Relaxed structures from a DFT study of P on N's site in ScAl7N8 (Cm)

They can include metastable forms and reference structures, such as a clean host or a free molecule. Learned potentials proposed many of the starting structures, and made any amorphous part.

A periodic cell (Al28N31PSc4), relaxed in r2SCAN:
64
Lattice="-5.0116 6.3218 5.4805 5.0116 6.3218 -5.4805 -5.0257 6.3218 -5.484" pbc="T T T"
Al 0.047 11.029 -8.162
N -0.625 9.455 -7.395
Al -2.509 9.441 -7.29
Al -2.444 12.642 -7.335
N -0.536 12.642 -7.316
N -3.018 6.321 -5.483
Al -0.355 6.32 -5.45
P 1.957 6.32 -5.471
Sc 0.026 9.427 -5.468
Al -4.976 9.515 -5.472
N -3.058 9.474 -5.482
N 2.099 9.552 -5.475
Sc -4.987 12.642 -5.492
N -2.919 12.641 -5.504
Al -4.976 15.768 -5.472
N -3.058 15.81 -5.481
Al -2.452 11.044 -4.603
Al -2.452 14.239 -4.603
N -0.718 7.839 -4.451
Al -2.583 7.904 -4.507
N -5.506 8.054 -4.451
N -5.6 10.992 -4.502
N -0.574 11.129 -4.537
N -5.6 14.292 -4.502
N -5.506 17.23 -4.451
Al 2.674 8.15 -4.392
N -3.077 11.018 -2.813
Al 0.051 11.051 -2.776
N -3.077 14.266 -2.813
N -3.084 4.726 -2.676
N 1.937 4.702 -2.667
Al 0.017 4.753 -2.739
Al -4.964 7.933 -2.681
N -3.083 7.914 -2.676
Al 0.018 7.887 -2.739
N 1.938 7.938 -2.667
Al -4.993 11.062 -2.74
Al -4.994 14.222 -2.74
Al -2.405 12.642 -2.132
N -0.543 12.642 -2.03
N -0.608 6.321 -1.934
N -5.637 9.507 -1.915
Al -7.551 12.642 -1.852
N -5.647 12.642 -1.865
Al -2.43 3.148 -1.825
N -0.523 3.149 -1.828
Al -2.494 6.32 -1.829
Al -7.52 9.521 -1.809
Al -2.43 9.493 -1.827
N -0.523 9.491 -1.828
Al -4.989 6.321 0.011
N -3.042 6.32 0.01
N -2.913 9.411 0.004
Sc -4.986 9.535 0.011
Sc -0.147 12.642 -0.007
Al -2.449 4.776 0.933
N -5.586 7.834 0.944
Al -2.45 7.865 0.934
Al -7.594 11.059 0.974
N -5.729 11.123 1.029
Al -2.337 10.812 1.088
N -3.072 4.741 2.732
Al -4.961 7.911 2.704
N -3.072 7.899 2.732

A periodic cell (Al28N31PSc4, charge +2), relaxed in r2SCAN:
64
Lattice="-5.0116 6.3218 5.4805 5.0116 6.3218 -5.4805 -5.0257 6.3218 -5.484" pbc="T T T"
Al 0.023 11.046 -8.063
N -0.627 9.444 -7.386
Al -2.507 9.416 -7.25
Al -2.412 12.657 -7.282
N -0.523 12.666 -7.292
Al -0.817 6.429 -5.523
Sc 4.955 6.381 -5.528
N -3.122 9.477 -5.47
Sc 0.038 9.459 -5.464
N 2.117 9.5 -5.492
N -2.95 12.647 -5.481
N -3.038 15.778 -5.482
P 1.729 6.128 -5.311
Al -2.482 11.056 -4.593
Al -2.442 14.212 -4.573
N -0.757 7.91 -4.454
N -5.591 8.014 -4.488
N -5.629 10.981 -4.502
N -0.599 11.157 -4.531
N -5.609 14.287 -4.504
N -5.281 17.248 -4.472
Al -2.604 8.002 -4.445
Al 2.575 8.078 -4.387
Al 0.223 4.833 -2.756
Al 0.011 7.891 -2.753
N -3.102 10.999 -2.798
Al -5.011 11.053 -2.754
Al -0.009 11.065 -2.769
Al -4.989 14.233 -2.75
N -3.077 14.252 -2.774
N -3.083 4.724 -2.668
Al -4.996 7.936 -2.687
N -3.117 7.912 -2.667
N 2.107 4.697 -2.629
N 1.926 7.927 -2.645
Al -2.537 12.606 -2.05
N -0.602 6.306 -1.985
Al -7.559 12.62 -1.97
N -0.654 12.668 -1.971
N -0.499 3.226 -1.919
N -5.638 9.512 -1.9
N -5.671 12.657 -1.909
Al -2.409 3.157 -1.841
Al -2.486 6.318 -1.837
Al -7.521 9.512 -1.816
Al -2.44 9.481 -1.82
N -0.539 9.487 -1.842
Al 0.036 9.364 -0.052
Al -0.013 3.206 -0.015
Al -4.978 6.344 0.026
N -3.034 6.3 0.004
Sc 0.009 6.302 -0.022
N -2.854 9.403 0.024
Sc -4.931 9.58 0.006
N -7.853 12.601 0.017
N -4.754 11.537 0.804
Al -2.47 4.743 0.922
Al -2.46 7.836 0.938
N -5.576 7.873 0.94
Al -8.193 10.995 0.984
Al -2.175 10.755 1.123
N -3.122 4.724 2.727
Al -4.997 7.927 2.697
N -3.106 7.889 2.743

A periodic cell (Al28N31PSc4, charge +2, atomic moments summing to 1.3 μB), relaxed in r2SCAN:
64
Lattice="-5.0116 6.3218 5.4805 5.0116 6.3218 -5.4805 -5.0257 6.3218 -5.484" pbc="T T T"
Al 0.051 11.048 -8.159
N -0.633 9.47 -7.412
Al -2.514 9.439 -7.282
Al -2.436 12.642 -7.298
N -0.529 12.642 -7.307
Al -0.699 6.32 -5.481
Sc 0.018 9.45 -5.483
Al -4.983 9.505 -5.483
N -3.06 9.472 -5.473
N 2.101 9.489 -5.477
Sc -5.009 12.642 -5.483
N -2.94 12.642 -5.489
Al -4.983 15.779 -5.482
N -3.059 15.812 -5.473
Al -2.461 11.052 -4.605
Al -2.46 14.232 -4.605
N -0.663 7.843 -4.45
N -5.513 7.997 -4.476
Al -2.548 7.958 -4.478
N -5.619 10.965 -4.512
N -0.582 11.136 -4.523
N -5.619 14.319 -4.511
N -5.513 17.287 -4.476
Al 2.698 8.164 -4.329
Al -4.994 11.04 -2.761
N -3.079 11.013 -2.809
Al 0.033 11.047 -2.768
Al -4.994 14.244 -2.76
N -3.079 14.271 -2.809
N -3.076 4.722 -2.681
N 1.947 4.714 -2.655
Al 0.032 4.756 -2.716
Al -4.96 7.915 -2.679
N -3.076 7.919 -2.681
Al 0.032 7.884 -2.717
N 1.947 7.926 -2.656
Al -2.434 12.642 -2.178
N -0.582 12.642 -1.971
N -0.607 6.32 -1.932
N -5.644 9.493 -1.931
Al -7.529 12.641 -1.933
N -5.622 12.642 -1.895
Al -2.419 3.143 -1.833
N -0.52 3.149 -1.828
Al -2.487 6.32 -1.829
Al -7.525 9.522 -1.801
Al -2.418 9.498 -1.833
N -0.519 9.491 -1.828
Al -4.99 6.32 0.018
N -3.04 6.32 0.008
Sc -4.993 9.512 -0.002
N -2.911 9.473 0.003
Sc -9.991 12.642 -0.024
N -7.839 12.642 -0.011
P -3.156 12.642 -0.023
Al -2.46 4.764 0.931
Al -2.459 7.877 0.932
N -5.593 7.826 0.958
Al -7.56 11.004 1.002
N -5.675 11.119 1.03
Al -2.313 10.798 1.152
N -3.086 4.74 2.73
Al -4.978 7.915 2.712
N -3.086 7.899 2.73

A periodic cell (Al28N31PSc4, charge +4), relaxed in r2SCAN:
64
Lattice="-5.0116 6.3218 5.4805 5.0116 6.3218 -5.4805 -5.0257 6.3218 -5.484" pbc="T T T"
Al 0.045 11.029 -8.167
N -0.634 9.452 -7.423
Al -2.514 9.459 -7.337
Al -2.416 12.639 -7.265
N -0.509 12.605 -7.283
Al -4.918 9.548 -5.57
N -2.795 6.362 -5.464
N 2.111 9.187 -5.475
Sc -0.114 9.424 -5.488
N -2.967 9.515 -5.489
N -2.975 12.62 -5.472
Al -5.008 15.753 -5.479
N -3.098 15.828 -5.417
P 1.686 7.351 -5.336
N 0.129 7.526 -4.619
Al -2.476 14.214 -4.612
N -5.148 8 -4.451
Al -3.108 7.965 -4.486
N -5.707 10.86 -4.529
Al -2.447 11.095 -4.548
N -0.564 11.119 -4.505
N -5.65 14.295 -4.526
N -5.561 17.285 -4.488
Al 3.136 8.408 -3.966
Al 0.038 4.762 -2.77
Al -5.023 11.009 -2.776
Al -5.009 14.226 -2.782
N -3.104 14.283 -2.845
N 1.946 4.759 -2.71
Al 0.183 7.84 -2.695
N -3.112 11.037 -2.746
Al -0.011 11.057 -2.743
N -3.081 4.715 -2.647
N -2.983 7.907 -2.643
Al -4.84 7.848 -2.539
N 2.046 7.958 -2.526
Al -2.571 12.697 -2.062
N -0.57 6.317 -1.952
N -5.704 9.427 -2.016
Al -7.533 12.667 -1.973
Al -2.409 3.114 -1.887
N -0.514 3.159 -1.852
N -0.493 9.45 -1.868
N -5.641 12.603 -1.923
N -0.701 12.643 -1.941
Al -2.433 6.295 -1.819
Al -2.383 9.504 -1.827
Al -7.583 9.562 -1.703
Al -5.815 12.559 -0.054
Sc 0.017 12.574 -0.06
Al -4.986 6.299 0.032
N -3.04 6.286 0.005
Sc -0.023 6.282 0.014
Sc -5.025 9.495 -0.036
N -2.94 9.504 -0.017
N -5.6 7.812 0.936
Al -2.489 7.887 0.916
Al -2.528 4.763 0.964
N -5.695 11.079 0.996
Al -2.342 10.807 1.118
Al -7.559 10.98 1.051
Al -5.022 7.895 2.702
N -3.123 7.908 2.72
N -3.127 4.748 2.756

A periodic cell (Al28N31PSc4, charge -2), relaxed in r2SCAN:
64
Lattice="-5.0116 6.3218 5.4805 5.0116 6.3218 -5.4805 -5.0257 6.3218 -5.484" pbc="T T T"
Al 0.062 11.02 -8.143
N -0.636 9.453 -7.395
Al -2.436 12.642 -7.36
Al -2.508 9.452 -7.313
N -0.53 12.642 -7.317
Al -0.313 6.319 -5.464
Sc 0.051 9.315 -5.477
Al -4.97 9.514 -5.46
N -3.059 9.483 -5.504
N 2.143 9.558 -5.482
Sc -4.958 12.642 -5.474
N -2.892 12.642 -5.523
Al -4.969 15.769 -5.461
N -3.058 15.801 -5.504
Al -2.419 11.032 -4.631
N -0.546 11.1 -4.577
Al -2.418 14.251 -4.63
Al -2.65 7.877 -4.524
Al 2.716 8.119 -4.466
N -5.585 11.004 -4.492
N -5.585 14.28 -4.492
N -0.795 7.804 -4.418
N -5.461 8.097 -4.4
N -5.462 17.186 -4.4
N -3.059 11.017 -2.849
Al 0.064 11.042 -2.813
N -3.06 14.268 -2.849
N -3.078 4.724 -2.654
N 1.938 4.713 -2.715
Al 0.006 4.761 -2.747
Al -4.948 7.942 -2.663
N -3.077 7.917 -2.653
Al 0.006 7.88 -2.748
N 1.939 7.926 -2.716
Al -4.979 11.066 -2.708
Al -4.979 14.218 -2.71
Al -2.382 12.642 -2.16
N -0.533 12.642 -2.136
N -0.598 6.321 -1.911
N -5.648 9.509 -1.916
N -5.686 12.643 -1.883
Al -2.409 3.129 -1.821
N -0.502 3.148 -1.835
Al -2.484 6.32 -1.82
Al -7.52 9.51 -1.833
Al -2.409 9.512 -1.821
N -0.501 9.492 -1.835
Al -7.582 12.642 -1.837
P -3.07 12.642 -0.061
Sc -0.393 12.641 -0.06
Al -4.981 6.321 0.011
N -3.031 6.32 0.016
N -2.869 9.404 -0.001
Sc -4.961 9.649 0.002
N -8.096 12.642 -0.026
Al -2.436 4.77 0.93
N -5.557 7.863 0.904
Al -2.436 7.87 0.93
Al -2.296 10.842 1.015
Al -7.66 11.085 0.956
N -5.805 11.158 1.063
N -3.069 4.733 2.717
Al -4.948 7.92 2.668
N -3.069 7.908 2.717

A periodic cell (Al28N31PSc4, charge -2, atomic moments summing to 0.9 μB), relaxed in r2SCAN:
64
Lattice="-5.0116 6.3218 5.4805 5.0116 6.3218 -5.4805 -5.0257 6.3218 -5.484" pbc="T T T"
Al 0.054 11.02 -8.152
N -0.65 9.468 -7.393
Al -2.425 12.642 -7.362
Al -2.518 9.45 -7.296
N -0.52 12.642 -7.316
N -3.086 6.32 -5.481
Sc 4.631 6.32 -5.48
Sc 0.057 9.332 -5.487
Al -4.968 9.535 -5.46
N -3.059 9.486 -5.49
N 2.145 9.548 -5.461
Sc -4.955 12.642 -5.473
N -2.887 12.642 -5.519
Al -4.968 15.749 -5.46
N -3.059 15.798 -5.491
Al -2.414 11.037 -4.619
N -0.542 11.101 -4.57
Al -2.414 14.247 -4.619
Al -2.634 7.88 -4.518
N -5.582 11.015 -4.479
N -5.583 14.269 -4.479
N -0.776 7.812 -4.43
N -5.462 8.12 -4.417
Al 2.719 8.123 -4.398
N -5.462 17.164 -4.416
N -3.057 11.015 -2.835
Al 0.05 11.046 -2.798
N -3.057 14.269 -2.835
N -3.083 4.723 -2.653
N 1.926 4.709 -2.68
Al 0.002 4.766 -2.749
Al -4.957 7.942 -2.672
N -3.083 7.918 -2.653
Al 0.002 7.874 -2.749
N 1.926 7.931 -2.68
Al -4.985 11.067 -2.687
Al -4.985 14.217 -2.686
Al -2.394 12.642 -2.146
N -0.542 12.642 -2.111
N -0.61 6.32 -1.907
N -5.662 9.494 -1.913
N -5.724 12.642 -1.895
Al -2.42 3.136 -1.813
N -0.514 3.155 -1.829
Al -2.494 6.32 -1.815
Al -7.529 9.511 -1.816
Al -2.42 9.504 -1.813
N -0.514 9.485 -1.828
Al -7.608 12.642 -1.825
Al -4.977 6.32 0.015
N -3.03 6.32 0.026
N -2.867 9.414 0.02
Sc -4.955 9.63 -0.007
Al -5.337 12.642 -0.006
P -3.072 12.642 -0.008
Al -2.434 4.77 0.949
N -5.554 7.861 0.91
Al -2.434 7.869 0.949
Al -7.646 11.083 0.963
Al -2.292 10.839 1.083
N -5.787 11.15 1.05
N -3.085 4.731 2.732
Al -4.962 7.916 2.682
N -3.085 7.909 2.732

A periodic cell (Al28N31PSc4, charge -4), relaxed in r2SCAN:
64
Lattice="-5.0116 6.3218 5.4805 5.0116 6.3218 -5.4805 -5.0257 6.3218 -5.484" pbc="T T T"
Al 0.059 11.022 -8.147
N -0.683 9.5 -7.405
Al -2.414 12.642 -7.419
Al -2.531 9.465 -7.317
N -0.507 12.642 -7.314
N -2.862 12.642 -5.563
Sc 0.106 9.231 -5.52
N -3.072 9.499 -5.517
Al -4.975 9.55 -5.46
Sc -4.932 12.642 -5.451
Al -4.975 15.734 -5.459
N -3.071 15.785 -5.515
N 2.209 9.537 -5.445
Al -2.379 11.036 -4.661
Al -2.378 14.248 -4.66
N -0.51 11.08 -4.613
Al -2.688 7.881 -4.53
N -0.836 7.795 -4.43
N -5.407 8.128 -4.414
Al 2.758 8.058 -4.425
N -5.555 11.023 -4.445
N -5.555 14.262 -4.444
N -5.407 17.156 -4.414
N -3.013 11.021 -2.883
N -3.011 14.262 -2.883
Al -0.013 4.778 -2.773
Al -0.014 7.862 -2.773
Al 0.042 11.031 -2.832
N 1.907 4.714 -2.711
Al -4.953 7.941 -2.667
N 1.907 7.927 -2.711
N -3.082 4.718 -2.633
N -3.083 7.922 -2.633
Al -4.95 11.07 -2.6
Al -4.949 14.214 -2.597
Al -2.373 12.641 -2.155
N -0.514 12.642 -2.153
N -0.606 6.32 -1.892
N -5.695 9.463 -1.925
N -5.813 12.641 -1.937
Al -2.423 3.107 -1.805
N -0.515 3.16 -1.842
Al -2.486 6.32 -1.808
Al -7.543 9.498 -1.835
Al -2.424 9.533 -1.805
N -0.515 9.48 -1.842
Al -7.666 12.642 -1.835
Al -5.33 12.642 -0.063
P -3.122 12.643 -0.059
Al -4.955 6.32 0.01
N -3.004 6.32 0.037
N -2.804 9.426 0.036
Sc -4.907 9.729 -0.039
N -8.143 12.642 -0.013
Sc -0.487 12.641 -0.02
N -5.521 7.881 0.869
Al -2.406 4.761 0.962
Al -2.405 7.88 0.961
Al -7.699 11.082 0.951
Al -2.254 10.905 1.054
N -5.847 11.167 1.05
Al -4.968 7.93 2.649
N -3.103 4.714 2.718
N -3.102 7.926 2.718

A periodic cell (Al28N31PSc4, charge -4, atomic moments summing to 0.9 μB), relaxed in r2SCAN:
64
Lattice="-5.0116 6.3218 5.4805 5.0116 6.3218 -5.4805 -5.0257 6.3218 -5.484" pbc="T T T"
Al 0.031 11.03 -8.15
N -0.676 9.488 -7.409
Al -2.406 12.662 -7.351
Al -2.524 9.461 -7.296
N -0.503 12.659 -7.301
N -3.158 6.344 -5.5
Al -0.341 6.357 -5.505
Sc 0.057 9.298 -5.502
N -3.069 9.492 -5.486
Sc -4.955 12.625 -5.489
N -2.893 12.647 -5.515
Al -5.007 15.745 -5.459
N -3.098 15.793 -5.502
Al -4.983 9.528 -5.439
N 2.14 9.537 -5.431
Al -2.404 11.043 -4.626
N -0.538 11.109 -4.584
Al -2.418 14.257 -4.631
Al -2.668 7.875 -4.521
N -5.575 11.015 -4.46
N -5.552 14.246 -4.457
N -0.815 7.829 -4.415
N -5.448 8.12 -4.375
Al 2.724 8.072 -4.426
N -5.461 17.175 -4.418
Al 0.05 4.681 -2.853
Al 0.007 7.856 -2.758
N -3.04 11.016 -2.843
Al 0.054 11.054 -2.816
N -3.043 14.264 -2.846
N -3.076 7.903 -2.65
N 1.932 7.934 -2.687
Al -4.978 11.063 -2.66
N -3.108 4.704 -2.633
N 1.989 4.746 -2.626
Al -4.951 7.966 -2.631
Al -4.969 14.216 -2.626
N -0.512 12.671 -2.155
Al -2.36 12.658 -2.145
N -0.587 6.284 -1.934
N -5.645 9.508 -1.873
N -0.499 9.481 -1.854
N -5.755 12.625 -1.907
Al -2.427 3.109 -1.782
N -0.537 3.163 -1.773
Al -2.469 6.296 -1.826
Al -7.507 9.511 -1.809
Al -2.397 9.492 -1.832
Al -7.632 12.642 -1.823
Al -4.967 6.329 0.016
N -3.009 6.303 0.029
N -2.766 9.367 -0.021
P -3.102 12.566 -0.032
Sc -0.45 12.669 -0.027
Sc -4.875 9.707 0.111
N -5.573 7.858 0.869
Al -7.724 11.097 0.948
Al -2.425 4.753 0.962
Al -2.403 7.855 0.953
N -5.909 11.232 1.019
Al -2.314 10.809 1.1
Al -4.946 8.003 2.629
N -3.083 4.726 2.735
N -3.065 7.906 2.733

A periodic cell (Al28N31PSc4, charge -3, atomic moments summing to 0.4 μB), relaxed in r2SCAN:
64
Lattice="-5.0116 6.3218 5.4805 5.0116 6.3218 -5.4805 -5.0257 6.3218 -5.484" pbc="T T T"
Al 0.052 11.03 -8.152
N -0.691 9.51 -7.414
Al -2.438 12.646 -7.367
Al -2.535 9.467 -7.312
N -0.529 12.646 -7.328
Sc 0.087 9.269 -5.52
Al -4.982 9.528 -5.452
N -3.073 9.484 -5.503
N 2.177 9.567 -5.469
N -2.881 12.646 -5.535
Al -4.981 15.764 -5.452
N -3.073 15.808 -5.503
Sc -4.948 12.646 -5.444
Al -2.392 11.033 -4.649
N -0.527 11.092 -4.606
Al -2.392 14.259 -4.649
Al -2.646 7.876 -4.528
N -5.566 11.011 -4.459
N -5.565 14.281 -4.458
N -0.798 7.8 -4.422
N -5.454 8.091 -4.416
Al 2.727 8.134 -4.429
N -5.454 17.201 -4.416
N -3.027 11.025 -2.872
N -3.027 14.266 -2.872
Al -0.011 4.776 -2.754
Al -0.01 7.873 -2.754
Al 0.05 11.036 -2.836
N 1.913 4.725 -2.708
Al -4.959 7.94 -2.671
N 1.913 7.923 -2.708
N -3.082 4.725 -2.65
N -3.082 7.923 -2.649
Al -4.963 11.051 -2.629
Al -4.963 14.24 -2.627
Al -2.369 12.646 -2.183
N -0.518 12.645 -2.153
N -0.605 6.324 -1.887
N -5.701 9.461 -1.932
N -5.741 12.645 -1.918
Al -2.419 3.122 -1.817
N -0.509 3.159 -1.838
Al -2.487 6.324 -1.812
Al -7.546 9.503 -1.832
Al -2.419 9.525 -1.817
N -0.51 9.489 -1.838
Al -7.61 12.645 -1.842
Sc -0.381 12.647 -0.076
Al -4.974 6.324 0.003
N -3.019 6.324 0.026
N -2.833 9.402 0.012
Sc -4.923 9.702 -0.039
N -8.114 12.646 -0.025
Al -5.309 12.647 -0.041
P -3.046 12.644 -0.036
N -5.538 7.878 0.874
Al -2.416 4.775 0.95
Al -2.416 7.872 0.951
Al -7.657 11.094 0.952
Al -2.284 10.834 1.053
N -5.81 11.171 1.058
Al -4.962 7.933 2.644
N -3.09 4.73 2.72
N -3.09 7.918 2.72

A periodic cell (Al28N31PSc4, charge -3, atomic moments summing to 1.3 μB), relaxed in r2SCAN:
64
Lattice="-5.0116 6.3218 5.4805 5.0116 6.3218 -5.4805 -5.0257 6.3218 -5.484" pbc="T T T"
Al 0.065 11.001 -8.135
N -0.613 9.442 -7.372
Al -2.403 12.63 -7.36
Al -2.482 9.444 -7.292
N -0.501 12.635 -7.314
Al -4.984 9.538 -5.48
N -3.078 9.49 -5.504
N 2.201 9.561 -5.505
N -2.903 12.643 -5.524
Sc -4.964 12.66 -5.521
Al -4.971 15.755 -5.454
N -3.059 15.791 -5.501
Sc 0.093 9.338 -5.366
Al -2.434 11.038 -4.63
N -0.581 11.141 -4.602
Al -2.417 14.242 -4.63
N -0.848 7.746 -4.484
Al -2.673 7.867 -4.545
N -5.566 11.033 -4.499
N -5.579 14.265 -4.486
N -5.464 8.135 -4.423
Al 2.703 8.119 -4.407
N -5.463 17.153 -4.397
Al 0.052 7.982 -2.854
Al 0.08 10.961 -2.851
Al 0.012 4.776 -2.767
N -3.058 11.018 -2.839
N -3.049 14.263 -2.842
N -3.073 4.73 -2.67
N 1.943 4.7 -2.679
Al -4.968 7.941 -2.681
N -3.096 7.928 -2.665
N 1.994 7.907 -2.656
Al -4.982 11.079 -2.702
Al -4.984 14.217 -2.705
Al -2.371 12.635 -2.142
N -0.523 12.6 -2.145
N -0.583 6.365 -1.966
N -0.501 3.155 -1.855
N -5.644 9.508 -1.92
N -5.721 12.651 -1.904
Al -2.401 3.145 -1.838
Al -2.469 6.336 -1.849
Al -7.515 9.507 -1.826
Al -2.426 9.503 -1.807
N -0.545 9.487 -1.774
Al -7.611 12.642 -1.831
Al -4.967 6.322 0
N -3.011 6.329 0.007
N -2.869 9.425 0.03
Sc -4.95 9.628 0
N -8.145 12.626 -0.023
Al -5.361 12.608 -0.018
Sc -0.427 12.644 -0.002
P -3.109 12.652 -0.034
Al -2.419 4.769 0.931
N -5.556 7.855 0.902
Al -2.427 7.876 0.942
Al -7.665 11.082 0.944
N -5.812 11.132 1.044
Al -2.293 10.88 1.076
N -3.045 4.74 2.724
Al -4.952 7.896 2.675
N -3.072 7.91 2.725

A periodic cell (Al28N31PSc4, charge -1, atomic moments summing to 0.5 μB), relaxed in r2SCAN:
64
Lattice="-5.0116 6.3218 5.4805 5.0116 6.3218 -5.4805 -5.0257 6.3218 -5.484" pbc="T T T"
Al 0.059 11.023 -8.157
N -0.627 9.451 -7.397
Al -2.437 12.642 -7.351
Al -2.506 9.446 -7.303
N -0.53 12.642 -7.322
Al -0.335 6.32 -5.457
Sc 0.042 9.373 -5.477
Al -4.971 9.512 -5.469
N -3.057 9.479 -5.496
N 2.123 9.554 -5.484
Sc -4.968 12.642 -5.491
N -2.901 12.642 -5.516
Al -4.971 15.772 -5.469
N -3.057 15.805 -5.496
Al -2.435 11.038 -4.62
N -0.558 11.112 -4.564
Al -2.434 14.247 -4.621
Al -2.617 7.887 -4.525
N -5.592 11.001 -4.507
N -5.592 14.283 -4.507
N -0.754 7.823 -4.438
N -5.489 8.088 -4.42
Al 2.694 8.134 -4.433
N -5.489 17.197 -4.419
N -3.067 11.018 -2.833
Al 0.063 11.046 -2.802
N -3.067 14.266 -2.833
N -3.077 4.725 -2.673
N 1.94 4.706 -2.695
Al 0.013 4.756 -2.745
Al -4.952 7.939 -2.677
N -3.077 7.916 -2.672
Al 0.013 7.884 -2.746
N 1.941 7.934 -2.695
Al -4.987 11.064 -2.738
Al -4.987 14.221 -2.737
Al -2.394 12.642 -2.149
N -0.541 12.642 -2.11
N -0.603 6.32 -1.928
N -5.638 9.511 -1.917
N -5.656 12.642 -1.873
Al -2.417 3.141 -1.83
N -0.51 3.147 -1.836
Al -2.49 6.32 -1.832
Al -7.517 9.517 -1.823
Al -2.416 9.5 -1.829
N -0.509 9.493 -1.836
Al -7.561 12.642 -1.847
Al -4.983 6.32 0.004
N -3.035 6.32 0.006
N -2.888 9.408 -0.003
Sc -4.969 9.59 0.004
N -8.062 12.642 -0.023
P -3.061 12.642 -0.028
Sc -0.298 12.642 -0.05
Al -2.442 4.774 0.925
N -5.57 7.85 0.916
Al -2.441 7.866 0.925
Al -2.317 10.828 1.048
Al -7.628 11.076 0.955
N -5.765 11.139 1.042
N -3.065 4.737 2.719
Al -4.948 7.916 2.678
N -3.065 7.903 2.719

A periodic cell (Al28N31PSc4, charge +1, atomic moments summing to 0.6 μB), relaxed in r2SCAN:
64
Lattice="-5.0116 6.3218 5.4805 5.0116 6.3218 -5.4805 -5.0257 6.3218 -5.484" pbc="T T T"
Al 0.038 11.041 -8.169
N -0.629 9.464 -7.405
Al -2.513 9.442 -7.287
Al -2.439 12.642 -7.319
N -0.531 12.642 -7.31
Al -0.641 6.32 -5.468
P 1.935 6.32 -5.467
Al -4.988 9.508 -5.475
N -3.062 9.472 -5.476
Sc 0.032 9.451 -5.479
N 2.101 9.55 -5.477
Sc -4.998 12.642 -5.487
N -2.932 12.642 -5.499
Al -4.988 15.776 -5.474
N -3.062 15.812 -5.476
Al -2.459 11.051 -4.603
Al -2.459 14.233 -4.603
N -5.525 8.011 -4.475
Al -2.549 7.954 -4.483
N -5.607 10.979 -4.504
N -0.581 11.138 -4.523
N -5.607 14.304 -4.504
N -5.525 17.272 -4.475
N -0.672 7.849 -4.448
Al 2.655 8.152 -4.388
Al -4.987 11.044 -2.753
N -3.074 11.012 -2.811
Al 0.033 11.05 -2.765
Al -4.987 14.24 -2.753
N -3.074 14.272 -2.811
N -3.086 4.726 -2.687
N 1.947 4.704 -2.663
Al 0.033 4.753 -2.722
Al -4.973 7.921 -2.689
N -3.086 7.915 -2.687
Al 0.033 7.887 -2.722
N 1.947 7.937 -2.662
Al -2.444 12.642 -2.144
N -0.58 12.642 -1.973
N -0.61 6.32 -1.935
N -5.64 9.498 -1.925
Al -7.525 12.642 -1.912
N -5.615 12.642 -1.882
Al -2.427 3.153 -1.824
N -0.522 3.151 -1.826
Al -2.495 6.32 -1.829
Al -7.524 9.521 -1.807
Al -2.426 9.488 -1.824
N -0.522 9.49 -1.825
Al -4.984 6.32 0.016
N -3.038 6.32 0.009
N -2.911 9.412 0.004
Sc -4.98 9.511 0.001
Sc -10.019 12.642 -0.01
N -7.859 12.642 -0.005
Al -2.455 4.773 0.93
Al -2.455 7.867 0.93
N -5.592 7.824 0.958
Al -7.561 11.008 0.997
N -5.684 11.114 1.032
Al -2.357 10.809 1.092
N -3.083 4.748 2.736
Al -4.978 7.912 2.715
N -3.083 7.893 2.736

A periodic cell (Al28N31PSc4, charge +3, atomic moments summing to 0.6 μB), relaxed in r2SCAN:
64
Lattice="-5.0116 6.3218 5.4805 5.0116 6.3218 -5.4805 -5.0257 6.3218 -5.484" pbc="T T T"
Al 0.035 11.039 -8.15
N -0.621 9.464 -7.371
Al -2.504 9.464 -7.3
Al -2.401 12.646 -7.268
N -0.513 12.626 -7.281
N -2.827 6.373 -5.459
Sc 0.067 9.394 -5.462
N -3.031 9.516 -5.489
N -2.953 12.639 -5.473
Al -5.015 15.76 -5.492
N 2.155 9.535 -5.444
N -3.105 15.811 -5.446
P 1.676 6.637 -5.275
N 0.246 7.407 -4.664
Al -2.439 11.074 -4.578
Al -2.476 14.223 -4.578
N -5.262 8.032 -4.468
Al -3.169 7.983 -4.49
N -5.617 10.987 -4.502
N -0.56 11.092 -4.529
N -5.627 14.318 -4.498
N -5.565 17.282 -4.48
Al 2.892 8.262 -4.28
Al 0.014 4.759 -2.754
Al -4.993 11.048 -2.751
N -3.081 11.02 -2.779
Al 0.02 11.043 -2.771
N -3.1 14.273 -2.761
N -3.1 4.731 -2.655
N 1.937 4.75 -2.683
Al 0.226 7.829 -2.717
N -3.062 7.922 -2.661
Al -5.013 14.24 -2.748
Al -4.959 7.915 -2.568
N 2.101 7.959 -2.604
Al -2.525 12.643 -2.088
N -0.588 6.342 -1.981
Al -7.549 12.677 -1.978
N -0.489 9.429 -1.902
N -5.637 9.514 -1.908
N -5.662 12.633 -1.911
N -0.665 12.625 -1.948
Al -2.426 3.163 -1.809
N -0.528 3.166 -1.84
Al -2.471 6.328 -1.831
Al -2.397 9.488 -1.842
Al -7.514 9.561 -1.749
Al 0.05 3.281 -0.054
Al -5.857 12.53 -0.059
Al -4.974 6.301 0.037
N -3.028 6.344 0.007
Sc 0.004 6.337 -0.009
Sc -4.982 9.496 0.022
N -2.899 9.482 -0.015
Sc -0.009 12.579 -0.046
Al -2.463 4.807 0.946
Al -2.467 7.9 0.928
N -5.61 7.802 0.965
N -5.744 11.065 1.018
Al -2.371 10.834 1.106
Al -7.597 10.963 1.051
Al -5.017 7.907 2.721
N -3.119 7.93 2.73
N -3.104 4.761 2.753
